Relaxed surfaces of Mg5Te4Se (P3m1)

Miller indices refer to the conventional cell with roughly a = 4.5 Å, c = 36.9 Å. A slab's termination, or an adsorbate's site, needn't be the most stable one. Unless it was free, the lattice is the bulk crystal's, which may come from another functional.

A (01-15) slab (60 Mg, 12 Se and 48 Te atoms), relaxed in r2SCAN+rVV10 with the first 50 atoms held:
120
Lattice="8.9805 0 0 -2.2451 41.3481 0 0 0 24.6157" pbc="T T F"
Mg 2.245 3.415 10.438
Mg 6.735 3.415 10.438
Mg 0 28.329 10.382
Mg 4.49 28.329 10.382
Mg 2.245 19.867 10.485
Mg 6.735 19.867 10.485
Mg 0 11.396 10.592
Mg 4.49 11.396 10.592
Mg 2.245 41.327 10.8
Mg 6.735 41.327 10.8
Mg 0 32.865 10.903
Mg 4.49 32.865 10.903
Mg 2.245 7.961 10.954
Mg 6.735 7.961 10.954
Mg 2.245 24.402 11.005
Mg 6.735 24.402 11.005
Mg 0 15.941 11.107
Mg 4.49 15.941 11.107
Se 2.245 1.153 11.643
Se 6.735 1.153 11.643
Te 2.245 34.326 11.593
Te 6.735 34.326 11.593
Te 0 25.863 11.696
Te 4.49 25.863 11.696
Se 0 9.134 11.797
Se 4.49 9.134 11.797
Te 2.245 17.401 11.798
Te 6.735 17.401 11.798
Te 2.245 38.86 12.115
Te 6.735 38.86 12.115
Te 0 30.399 12.217
Te 4.49 30.399 12.217
Te 2.245 5.494 12.268
Te 6.735 5.494 12.268
Te 2.245 21.937 12.319
Te 6.735 21.937 12.319
Te 0 13.476 12.421
Te 4.49 13.476 12.421
Mg 0 38.62 13.711
Mg 4.49 38.62 13.711
Mg 2.245 30.157 13.814
Mg 6.735 30.157 13.814
Mg 0 5.244 13.87
Mg 4.49 5.244 13.87
Mg 0 21.695 13.916
Mg 4.49 21.695 13.916
Mg 2.245 13.224 14.024
Mg 6.735 13.224 14.024
Mg 2.245 1.807 14.232
Mg 6.735 1.807 14.232
Te -0.001 32.446 8.209
Te 4.488 32.463 8.2
Te 4.479 15.575 8.345
Te 2.26 23.901 8.321
Te 6.789 23.89 8.329
Mg 2.251 30.905 8.35
Mg 6.727 30.906 8.347
Mg -0.019 39.638 8.35
Se 6.737 40.967 8.345
Mg -0.002 6.43 8.413
Se 2.501 7.49 8.444
Se 6.475 7.489 8.448
Mg 4.488 9.306 8.395
Te -0.013 15.313 8.411
Mg 0.037 22.342 8.439
Mg 4.517 22.401 8.441
Mg 4.512 39.638 8.351
Se 2.246 40.865 8.355
Mg 2.329 14.005 8.457
Mg 6.628 14 8.461
Te -0.007 36.954 8.488
Te 4.501 36.954 8.491
Mg 4.488 5.847 8.565
Te 4.491 3.274 8.817
Te 0.001 3.83 8.826
Te 2.245 28.248 8.824
Te 6.734 28.251 8.823
Te 2.316 11.268 8.869
Te 6.659 11.259 8.864
Te 0.003 19.683 8.937
Te 4.492 19.746 8.937
Mg 2.245 36.717 10.011
Mg 6.738 36.709 10.027
Mg 2.224 35.558 14.035
Mg 0.486 26.926 14.128
Mg 6.714 35.529 14.052
Mg 0.005 9.78 14.207
Mg 4.496 9.815 14.207
Mg 4.944 26.211 14.395
Mg 6.352 17.605 14.506
Mg 2.252 17.721 14.532
Se 0 2.973 15.076
Se 4.49 2.971 15.076
Se 2.244 10.797 15.098
Se 6.748 10.795 15.093
Te -0.02 36.42 15.343
Te 4.471 36.42 15.343
Te 2.84 27.693 15.439
Te -0.286 18.945 15.455
Te 7.23 27.71 15.456
Te 4.313 19.491 15.701
Te 4.496 7.26 15.948
Te 6.316 15.178 15.942
Te 2.318 15.273 15.923
Te 0.001 40.78 15.913
Te 4.491 40.78 15.913
Te 0.004 7.25 15.96
Te 4.822 23.52 16.026
Mg -0.193 16.144 16.055
Mg 6.745 21.388 16.121
Te 6.261 31.71 16.142
Te 1.749 31.629 16.176
Mg 0 0.781 16.323
Mg 4.491 0.782 16.324
Mg 2.25 8.636 16.299
Mg 6.74 8.64 16.301
Mg 2.587 21.912 16.274
Mg 4.029 30.165 16.325
Te 0.076 22.935 16.391
Mg -0.524 30.146 16.4

A (10-15) slab (30 Mg, 6 Se and 24 Te atoms), relaxed in r2SCAN+rVV10 with the first 22 atoms held:
60
Lattice="4.4902 0 0 2.2451 41.3481 0 0 0 24.2998" pbc="T T F"
Mg 2.245 31.915 10.276
Mg 2.245 10.456 10.592
Mg 4.49 2.475 10.746
Mg 4.49 18.917 10.694
Mg 2.245 27.379 10.797
Mg 4.49 35.841 10.899
Se 2.245 2.429 12.19
Te 4.49 10.697 12.189
Te 2.245 19.158 12.291
Se 2.245 35.796 12.344
Te 4.49 27.621 12.394
Te 4.49 6.162 12.711
Te 2.245 14.623 12.812
Te 4.49 23.085 12.915
Te 4.49 39.528 12.864
Te 2.245 31.545 13.017
Mg 2.245 4.691 13.395
Mg 4.49 13.162 13.503
Mg 2.245 38.058 13.549
Mg 2.245 21.624 13.605
Mg 4.49 30.086 13.708
Mg 4.49 8.627 14.024
Mg 2.245 19.112 8.202
Mg 4.49 30.839 8.261
Te 4.49 20.569 8.431
Mg 2.245 5.347 8.451
Te 2.245 12.498 8.704
Te 2.245 29.435 8.685
Se 4.49 4.363 8.88
Te 2.245 8.038 8.896
Se 4.49 37.665 9.136
Te 4.49 0.138 9.215
Te 4.49 16.46 9.212
Te 2.245 25.114 9.217
Te 4.49 33.332 9.256
Mg 4.49 13.518 9.814
Mg 2.245 38.631 9.752
Mg 4.49 6.889 10.14
Mg 4.49 24.627 10.651
Mg 4.49 41.32 10.845
Mg 2.245 16.516 10.931
Mg 2.245 34.028 14.388
Mg 2.245 0.521 14.45
Mg 2.245 16.996 14.541
Mg 4.49 25.559 14.503
Se 4.49 0.72 15.531
Te 2.245 8.661 15.571
Se 4.49 34.082 15.568
Te 4.49 16.974 16.007
Te 2.245 25.49 16.022
Mg 4.49 3.1 16.137
Te 2.245 4.606 16.125
Mg 2.245 11.285 16.07
Te 4.49 12.85 16.187
Mg 4.49 36.445 16.231
Mg 4.49 19.662 16.315
Te 2.245 21.153 16.288
Te 2.245 37.994 16.283
Mg 2.245 28.181 16.358
Te 4.49 29.705 16.422

A (01-15) slab (30 Mg, 6 Se and 24 Te atoms), relaxed in r2SCAN+rVV10 with the first 23 atoms held:
60
Lattice="4.4902 0 0 -2.2451 41.3481 0 0 0 24.2992" pbc="T T F"
Se 0 1.82 10.274
Te 2.245 10.087 10.275
Te 2.245 31.545 10.592
Te 0 23.085 10.694
Te 0 39.528 10.745
Te 2.245 14.623 10.796
Te 0 6.162 10.898
Mg 0 31.306 12.189
Mg 2.245 22.843 12.291
Mg 2.245 39.277 12.347
Mg 0 14.381 12.394
Mg 2.245 5.91 12.501
Mg 0 35.841 12.709
Mg 2.245 27.379 12.812
Mg 0 2.475 12.863
Mg 0 18.917 12.915
Mg 2.245 10.456 13.017
Te 0 28.84 13.502
Te 2.245 20.377 13.605
Se 2.245 37.015 13.552
Se 2.245 3.648 13.706
Te 0 11.916 13.707
Te 0 33.374 14.024
Te 0 12.397 7.211
Te 0 29.108 7.169
Te 2.245 20.637 7.323
Te 2.245 3.684 7.381
Te 2.245 36.542 7.531
Mg 0 26.98 8.75
Mg 0 10.276 8.806
Mg 2.245 12.717 8.82
Mg 2.245 29.44 8.759
Mg 0 4.156 8.924
Mg 2.245 18.501 8.883
Mg 0 20.953 8.931
Mg 0 37.204 8.998
Mg 2.245 1.64 9.141
Mg 2.245 34.51 9.354
Te 2.245 26.691 10.211
Te 0 18.175 10.333
Se 0 34.93 10.479
Te 0 0.028 14.432
Te 2.245 24.948 14.356
Te 0 16.475 14.473
Te 2.245 8.036 14.562
Mg 2.245 32.658 15.376
Mg 0 24.077 15.589
Mg 0 40.451 15.579
Mg 0 7.04 15.659
Mg 2.245 15.585 15.691
Mg 2.245 37.866 15.892
Mg 0 29.928 15.991
Mg 2.245 4.393 16.078
Mg 2.245 21.274 16.153
Mg 0 12.79 16.263
Se 0 38.405 16.979
Se 0 5.027 17.111
Te 2.245 30.753 17.299
Te 0 22.124 17.458
Te 2.245 13.636 17.57

A (11-22) slab (50 Mg, 10 Se and 40 Te atoms), relaxed in r2SCAN+rVV10 with the first 36 atoms held:
100
Lattice="7.7773 0 0 0 36.7667 0 0 0 25.1869" pbc="T T F"
Mg 0 6.348 10.765
Se 2.592 6.982 10.843
Mg 6.481 24.73 10.765
Te 3.889 25.687 10.883
Mg 2.592 9.526 11.156
Mg 3.889 28.46 11.224
Te 0 10.495 11.276
Te 6.481 29.417 11.342
Mg 0 13.266 11.617
Te 2.592 14.223 11.734
Mg 6.481 32.19 11.683
Te 3.889 33.146 11.801
Mg 2.592 16.996 12.075
Mg 3.889 35.92 12.142
Te 0 17.953 12.193
Se 6.481 36.555 12.22
Mg 6.481 2.332 12.533
Mg 0 20.726 12.534
Te 3.889 3.3 12.652
Te 2.592 21.683 12.652
Mg 3.889 6.073 12.994
Mg 2.592 24.456 12.993
Se 6.481 6.708 13.072
Te 0 25.413 13.111
Mg 6.481 9.251 13.385
Te 3.889 10.22 13.504
Mg 0 28.186 13.452
Te 2.592 29.143 13.57
Mg 3.889 12.992 13.845
Mg 2.592 31.916 13.911
Te 6.481 13.949 13.963
Te 0 32.872 14.029
Mg 6.481 16.721 14.304
Te 3.889 17.679 14.422
Mg 0 35.646 14.37
Se 2.592 36.281 14.449
Te 2.773 14.82 6.962
Te 3.683 33.676 7.063
Te 7.737 18.198 7.535
Mg 0.224 15.307 7.589
Mg 6.231 34.151 7.71
Te 3.713 3.664 7.915
Mg 2.588 17.346 7.924
Te 2.712 22.142 7.909
Se 6.344 36.754 8.059
Mg 3.861 36.065 8.327
Mg 0.443 20.829 8.508
Te 7.608 25.883 8.493
Mg 6.036 2.483 8.559
Se 6.46 7.204 8.765
Te 3.614 10.701 8.819
Te 2.828 29.505 8.866
Mg 2.17 24.645 8.985
Mg 4.278 6.059 9.161
Mg 3.682 13.4 9.258
Mg 5.958 9.539 9.44
Mg 2.821 32.209 9.351
Te 6.331 14.469 9.508
Mg 0.463 28.356 9.493
Te 0.172 33.249 9.546
Mg 6.444 17.254 9.911
Te 3.922 18.359 10.012
Mg 0.025 35.994 10.143
Se 2.458 0.124 10.202
Mg 3.844 21.18 10.236
Mg 2.61 2.707 10.284
Te 7.752 3.546 10.346
Te 6.52 21.905 10.336
Te 0.05 2.948 14.805
Mg 3.875 20.502 14.901
Te 6.507 21.412 14.878
Mg 2.677 2.092 14.965
Se 2.515 6.432 15.029
Mg 0.035 5.719 15.105
Mg 6.482 24.25 15.359
Te 3.836 25.106 15.35
Mg 0.4 12.617 15.673
Mg 6.132 31.414 15.729
Mg 2.632 8.877 15.762
Te 7.756 9.94 15.797
Te 6.464 28.698 15.838
Mg 3.725 27.945 15.949
Mg 4.294 35.022 15.898
Mg 2.204 16.195 16.038
Te 2.817 13.57 16.355
Te 3.728 32.429 16.395
Mg 6.015 1.82 16.545
Mg 0.401 19.924 16.505
Se 6.451 36.115 16.475
Te 7.613 17.266 16.772
Mg 2.172 23.69 17.034
Mg 4.124 5.803 17.083
Te 3.717 2.973 17.335
Se 6.698 5.979 17.306
Te 2.731 21.007 17.335
Mg 6.151 8.362 17.459
Mg 0.482 27.318 17.554
Te 7.56 24.662 17.824
Te 3.611 8.48 18.265
Te 2.691 28.467 18.326

A (01-18) slab (40 Mg, 8 Se and 32 Te atoms), relaxed in r2SCAN+rVV10 with the first 31 atoms held:
80
Lattice="4.4902 0 0 0 47.9522 0 0 0 26.053" pbc="T T F"
Se 2.245 44.216 10.859
Te 0 29.997 11.058
Mg 2.245 23.88 11.162
Te 0 25.455 11.523
Mg 2.245 19.338 11.627
Mg 0 5.287 11.682
Te 2.245 10.99 11.931
Te 0 40.761 12.101
Mg 0 0.737 12.155
Mg 2.245 34.645 12.204
Se 2.245 6.615 12.254
Te 0 36.22 12.565
Mg 2.245 30.104 12.67
Te 2.245 21.754 12.974
Mg 0 15.638 13.079
Mg 2.245 45.411 13.247
Te 2.245 17.212 13.44
Te 0 3.161 13.495
Mg 0 11.088 13.551
Mg 2.245 40.869 13.712
Se 0 46.739 13.818
Te 2.245 32.519 14.017
Mg 0 26.403 14.121
Te 2.245 27.978 14.482
Mg 2.245 7.81 14.642
Mg 0 21.861 14.587
Te 0 13.513 14.89
Mg 2.245 3.26 15.114
Te 2.245 43.284 15.06
Se 0 9.138 15.213
Mg 0 37.168 15.164
Mg 0.013 6.056 7.294
Te 2.243 12.326 7.316
Te 4.489 45.911 7.516
Mg 4.488 10.864 7.714
Te 2.245 28.282 8.021
Se 4.483 41.549 8.527
Te 2.245 22.709 8.584
Te 4.486 8.41 8.905
Mg 0 21.336 9.031
Mg 2.244 46.194 8.981
Te 2.237 37.627 9.115
Se 0.021 4.309 9.262
Mg 2.246 30.718 9.334
Mg 4.488 43.911 9.418
Mg 2.267 3.047 9.469
Mg 0 27.584 9.511
Te 2.252 33.62 9.526
Mg 0.008 35.469 9.496
Mg 2.238 41.524 9.833
Te 0 18.651 9.903
Mg 2.244 12.936 9.983
Te 4.49 14.697 10.378
Te 2.247 0.623 10.531
Mg 2.241 8.546 10.592
Mg 2.245 16.592 10.589
Mg 4.483 38.418 10.651
Mg 0 32.775 15.572
Te 2.249 38.782 15.564
Te 0 24.37 16.013
Te 4.489 19.835 16.388
Mg 0.614 47.476 16.417
Te 2.412 5.723 16.595
Mg 2.244 18.357 16.617
Mg 2.246 13.781 16.675
Mg 2.245 25.906 16.687
Mg 4.432 43.89 16.827
Se 1.281 1.973 17.059
Mg 0.004 10.958 17.069
Te 0.002 35.142 17.082
Mg 0.154 4.183 17.21
Mg 2.273 41.019 17.321
Te 2.925 46.217 17.542
Mg 2.246 33.425 17.82
Se 2.248 11.583 17.967
Te 2.243 16.083 18.101
Te 0 31.553 18.089
Mg 4.49 28.799 18.315
Te 0.032 41.818 18.624
Te 2.245 27.394 18.961

A (0001) slab (10 Mg, 2 Se and 8 Te atoms), relaxed in r2SCAN+rVV10 with the first 12 atoms held:
20
Lattice="4.4902 0 0 -2.2451 3.8887 0 0 0 48.017" pbc="T T F"
Mg 0 0 14.131
Te 0 2.592 15.095
Mg 0 2.592 17.888
Te 0 0 18.853
Mg 0 0 21.646
Te 0 2.592 22.611
Mg 0 2.592 25.404
Te 0 0 26.369
Mg 0 0 29.163
Te 0 2.592 30.127
Mg 0 2.592 32.921
Te 0 0 33.884
Se 0 2.592 7.817
Mg 0 0 8.109
Mg 0 2.592 10.385
Te 0 0 11.282
Mg 0 0 36.724
Se 0 2.592 37.253
Mg 0 2.592 39.828
Te 0 0 40.899

A (0001) slab (10 Mg, 2 Se and 8 Te atoms), relaxed in r2SCAN+rVV10 with the first 12 atoms held:
20
Lattice="4.4902 0 0 -2.2451 3.8887 0 0 0 48.017" pbc="T T F"
Mg 0 0 14.131
Te 0 2.592 15.095
Mg 0 2.592 17.888
Te 0 0 18.853
Mg 0 0 21.646
Te 0 2.592 22.611
Mg 0 2.592 25.404
Te 0 0 26.369
Mg 0 0 29.163
Te 0 2.592 30.127
Mg 0 2.592 32.921
Te 0 0 33.884
Se 0 2.592 7.751
Mg 0 0 7.946
Mg 0 2.592 10.331
Te 0 0 11.278
Mg 0 0 36.729
Se 0 2.592 37.241
Mg 0 2.592 39.823
Te 0 0 40.843

A (10-19) slab (40 Mg, 8 Se and 32 Te atoms), relaxed in r2SCAN+rVV10 with the first 30 atoms held:
80
Lattice="4.4902 0 0 2.2451 50.5617 0 0 0 25.1635" pbc="T T F"
Se 4.49 7.27 10.558
Mg 4.49 26.236 10.787
Te 2.245 43.143 10.838
Mg 4.49 41.551 11.108
Mg 4.49 15.429 11.198
Te 2.245 32.336 11.25
Se 2.245 47.417 11.345
Mg 4.49 30.743 11.518
Te 2.245 21.528 11.66
Mg 4.49 19.935 11.928
Mg 4.49 5.015 11.986
Te 2.245 36.843 11.98
Te 2.245 10.722 12.072
Mg 4.49 9.12 12.331
Te 2.245 26.035 12.39
Te 2.245 15.227 12.801
Mg 2.245 45.161 12.773
Te 2.245 0.306 12.859
Mg 2.245 49.267 13.119
Mg 2.245 34.353 13.184
Se 2.245 4.579 13.364
Mg 2.245 23.545 13.594
Te 4.49 40.452 13.645
Mg 2.245 38.86 13.914
Mg 2.245 12.737 14.005
Te 4.49 29.645 14.056
Se 4.49 44.725 14.152
Mg 2.245 28.051 14.324
Te 4.49 18.837 14.467
Mg 2.245 17.244 14.735
Te 4.456 6.436 7.002
Te 2.245 21.219 7.15
Mg 4.464 9.103 7.229
Te 4.49 46.111 7.801
Mg 4.49 22.547 7.906
Se 2.219 9.921 8.037
Te 4.49 25.32 8.177
Te 4.491 35.636 8.281
Mg 2.245 38.03 8.416
Mg 4.491 0.726 8.463
Mg 2.217 7.24 8.691
Mg 2.245 27.156 8.658
Se 4.491 50.215 8.805
Mg 2.245 45.094 8.912
Te 4.49 39.694 8.956
Te 4.479 13.593 9.168
Mg 2.245 19.603 9.359
Mg 2.233 12.091 9.526
Te 4.49 28.821 9.488
Mg 2.245 34.39 9.483
Te 4.491 3.168 9.693
Te 4.491 18.034 9.904
Mg 4.49 47.809 9.949
Mg 2.246 1.774 10.52
Mg 4.49 37.372 10.532
Te 4.49 34.064 14.722
Mg 2.243 2.469 14.825
Te 4.488 7.921 14.97
Te 4.49 23.19 15.219
Mg 2.242 6.33 15.3
Mg 4.49 42.513 15.658
Te 4.491 12.625 15.77
Mg 2.245 45.294 15.807
Te 2.247 48.225 15.766
Mg 4.493 50.034 15.826
Se 4.488 1.521 16.018
Mg 4.49 36.397 16.112
Mg 4.49 31.45 16.265
Mg 4.491 25.622 16.486
Te 2.245 37.89 16.48
Mg 4.49 20.639 16.625
Mg 4.5 10.072 16.652
Se 2.245 43.039 16.838
Te 2.245 27.081 16.914
Mg 4.492 15.154 17.013
Mg 4.486 3.62 17.406
Te 2.247 16.54 17.496
Te 2.241 5.051 17.783
Te 2.245 31.502 17.765
Te 2.244 20.144 18.155

A (10-19) slab (40 Mg, 8 Se and 32 Te atoms), relaxed in r2SCAN+rVV10 with the first 30 atoms held:
80
Lattice="4.4902 0 0 2.2451 50.5617 0 0 0 25.1635" pbc="T T F"
Se 4.49 7.27 10.558
Mg 4.49 26.236 10.787
Te 2.245 43.143 10.838
Mg 4.49 41.551 11.108
Mg 4.49 15.429 11.198
Te 2.245 32.336 11.25
Se 2.245 47.417 11.345
Mg 4.49 30.743 11.518
Te 2.245 21.528 11.66
Mg 4.49 19.935 11.928
Mg 4.49 5.015 11.986
Te 2.245 36.843 11.98
Te 2.245 10.722 12.072
Mg 4.49 9.12 12.331
Te 2.245 26.035 12.39
Te 2.245 15.227 12.801
Mg 2.245 45.161 12.773
Te 2.245 0.306 12.859
Mg 2.245 49.267 13.119
Mg 2.245 34.353 13.184
Se 2.245 4.579 13.364
Mg 2.245 23.545 13.594
Te 4.49 40.452 13.645
Mg 2.245 38.86 13.914
Mg 2.245 12.737 14.005
Te 4.49 29.645 14.056
Se 4.49 44.725 14.152
Mg 2.245 28.051 14.324
Te 4.49 18.837 14.467
Mg 2.245 17.244 14.735
Te 4.49 6.422 6.998
Te 2.246 21.22 7.148
Mg 4.49 9.093 7.224
Te 4.487 46.107 7.794
Mg 4.491 22.547 7.905
Se 2.245 9.912 8.031
Te 4.491 25.322 8.176
Te 4.496 35.651 8.283
Mg 2.242 38.012 8.42
Mg 4.511 0.724 8.472
Mg 2.246 7.238 8.692
Mg 2.245 27.156 8.658
Se 4.511 50.213 8.824
Mg 2.242 45.072 8.893
Te 4.487 39.691 8.957
Te 4.488 13.59 9.165
Mg 2.245 19.604 9.358
Mg 2.243 12.086 9.529
Te 4.49 28.822 9.488
Mg 2.25 34.41 9.507
Te 4.513 3.177 9.679
Te 4.491 18.034 9.902
Mg 4.492 47.799 9.946
Mg 2.269 1.795 10.519
Mg 4.49 37.382 10.544
Te 4.49 34.085 14.708
Mg 2.133 2.49 14.825
Te 4.427 7.943 14.975
Te 4.49 23.18 15.218
Mg 2.179 6.365 15.281
Mg 4.5 42.498 15.66
Te 4.491 12.604 15.76
Mg 2.291 45.272 15.805
Te 2.383 48.214 15.761
Mg 4.667 49.994 15.789
Se 4.352 1.551 16.015
Mg 4.49 36.391 16.138
Mg 4.49 31.47 16.252
Mg 4.49 25.612 16.48
Te 2.245 37.898 16.482
Mg 4.49 20.632 16.628
Mg 4.462 10.066 16.738
Se 2.254 43.026 16.843
Te 2.245 27.068 16.907
Mg 4.488 15.126 16.993
Mg 4.336 3.644 17.416
Te 2.243 16.515 17.484
Te 2.245 31.769 17.717
Te 2.094 5.063 17.764
Te 2.245 20.129 18.153

A (10-18) slab (40 Mg, 8 Se and 32 Te atoms), relaxed in r2SCAN+rVV10 with the first 30 atoms held:
80
Lattice="4.4902 0 0 0 47.9522 0 0 0 26.053" pbc="T T F"
Mg 2.245 24.554 10.889
Te 0 30.67 10.993
Te 2.245 0.899 11.163
Se 0 34.966 11.249
Mg 2.245 29.096 11.355
Mg 0 43.148 11.411
Mg 0 47.267 11.516
Te 2.245 5.439 11.627
Mg 2.245 13.789 11.932
Te 0 19.905 12.036
Mg 2.245 18.331 12.397
Te 0 24.447 12.502
Te 2.245 38.499 12.558
Mg 0 32.797 12.806
Se 2.245 42.794 12.812
Mg 0 36.916 12.912
Mg 2.245 3.024 12.974
Te 0 9.14 13.079
Mg 2.245 7.565 13.439
Te 0 13.682 13.544
Mg 0 22.031 13.849
Te 2.245 28.147 13.952
Te 0 46.328 14.122
Se 2.245 32.443 14.208
Mg 0 26.574 14.314
Mg 2.245 40.626 14.371
Mg 2.245 44.744 14.475
Te 0 2.917 14.586
Mg 0 11.266 14.891
Te 2.245 17.383 14.995
Te 4.258 14.77 6.984
Te 2.248 33.528 7.867
Te 0.009 3.723 8.01
Te 3.214 19.313 8.154
Mg 2.011 13.95 8.262
Te 4.443 8.172 8.493
Te 1.7 23.199 8.594
Mg 0.013 25.376 8.734
Se 2.18 37.852 8.773
Mg 4.067 16.766 8.856
Te 4.467 41.761 9.011
Mg 2.254 2.827 9.159
Mg 0.919 20.529 9.248
Mg 0.002 32.82 9.174
Mg 4.422 38.94 9.304
Mg 2.236 43.632 9.252
Te 2.312 26.997 9.45
Mg 0.003 5.811 9.836
Mg 2.237 35.514 9.771
Se 0.013 45.235 9.941
Te 2.198 11.78 10.061
Mg 4.447 10.163 10.338
Te 1.857 16.202 10.591
Mg 4.49 15.846 15.413
Te 2.247 21.723 15.491
Mg 2.248 30.353 15.602
Te 0.017 36.061 15.588
Se 0.063 40.74 15.828
Mg 4.441 5.255 15.853
Mg 2.26 34.478 15.945
Mg 3.949 0.539 16.053
Te 2.199 6.724 16.231
Te 2.245 11.185 16.604
Mg 2.259 24.052 16.733
Te 0.012 25.626 17.036
Se 0.003 30.141 16.981
Mg 2.25 19.239 17.135
Mg 0.068 38.424 17.231
Te 2.623 43.976 17.241
Mg 0.441 45.643 17.258
Mg 2.349 41.147 17.426
Te 1.666 0.159 17.659
Mg 2.25 13.749 17.7
Mg 2.216 8.884 18.08
Te 0.005 15.141 18.135
Mg 0.01 32.359 18.251
Mg 0.008 28.067 18.416
Se 2.313 38.895 18.442
Te 0.005 19.349 18.663
Te 2.255 33.728 18.666
